Relaxed structures: I4/mmm Ba2ZrO4(001) on Pm-3m BaZrO3(100)

1 cell of Ba2ZrO4(001) on 1 of BaZrO3(100), with [100] along [010]; the film is strained by +0.3% and +0.3% in the plane and +0.0% along its normal. The learned potential PET-MAD placed the film on the substrate, for up to three pairs of terminations. DFT then relaxed up to 6 Å on each side of the interface, with the rest of the substrate held and the rest of the film rigid, and the same atoms of each slab alone.

The strained slab of I4/mmm Ba2ZrO4(001) alone (6 Ba, 12 O and 3 Zr atoms), relaxed in r2SCAN+rVV10:
21
Lattice="4.1947 0 0 0 4.1947 0 0 0 30.72" pbc="T T F"
O 2.1 2.094 6.572
Ba 0.002 0.015 6.694
O 2.099 0.005 8.636
O 0.002 2.107 8.636
Zr 2.1 2.105 8.633
Ba 0.003 0.011 10.641
O 2.099 2.094 10.771
O 0.003 0.005 13.242
Ba 2.1 2.102 13.378
Zr 0.003 0.006 15.36
O 2.101 0.002 15.361
O 0.003 2.104 15.36
Ba 2.1 2.102 17.342
O 0.003 0.005 17.479
O 2.094 2.11 19.935
Ba 0.001 0.005 20.08
O 2.094 0.007 22.078
Zr 2.098 2.105 22.083
O 4.194 2.099 22.078
Ba 0.008 0.008 24.02
O 2.087 2.106 24.144

The interface (11 Ba, 27 O and 8 Zr atoms), relaxed in r2SCAN+rVV10:
46
Lattice="4.1947 0 0 0 4.1947 0 0 0 53.76" pbc="T T F"
O 0.002 2.095 7.455
Zr 2.095 2.093 7.483
O 2.101 4.192 7.456
Ba 4.193 4.192 9.39
O 2.1 2.096 9.465
O 0.001 2.095 11.576
Zr 2.095 2.096 11.585
O 2.1 4.194 11.577
Ba 0 0 13.66
O 2.097 2.097 13.66
O 2.097 0 15.758
O 0 2.097 15.758
Zr 2.097 2.097 15.758
Ba 0 0 17.855
O 2.097 2.097 17.855
O 2.097 0 19.952
O 0 2.097 19.952
Zr 2.097 2.097 19.952
Ba 0.001 0.003 22.028
O 2.1 2.096 22.048
O 2.101 0.001 24.144
O 0.003 2.096 24.143
Zr 2.101 2.098 24.167
Ba 0.004 0.002 26.093
O 2.1 2.099 26.254
O 0 0.004 28.709
Ba 2.106 2.096 28.855
Zr 0.01 0.002 30.822
O 2.102 0 30.825
O 0.006 2.1 30.82
Ba 2.109 2.096 32.796
O 0.001 0.009 32.934
O 2.107 2.097 35.404
Ba 0.009 4.194 35.54
O 2.106 0.001 37.521
O 0.01 2.094 37.523
Zr 2.107 2.098 37.522
Ba 0.009 4.194 39.504
O 2.107 2.097 39.64
O 0.003 0.008 42.097
Ba 2.104 2.098 42.241
Zr 0.007 0.002 44.244
O 0.003 2.1 44.239
O 2.103 4.191 44.239
Ba 2.112 2.1 46.182
O 4.191 0.004 46.305
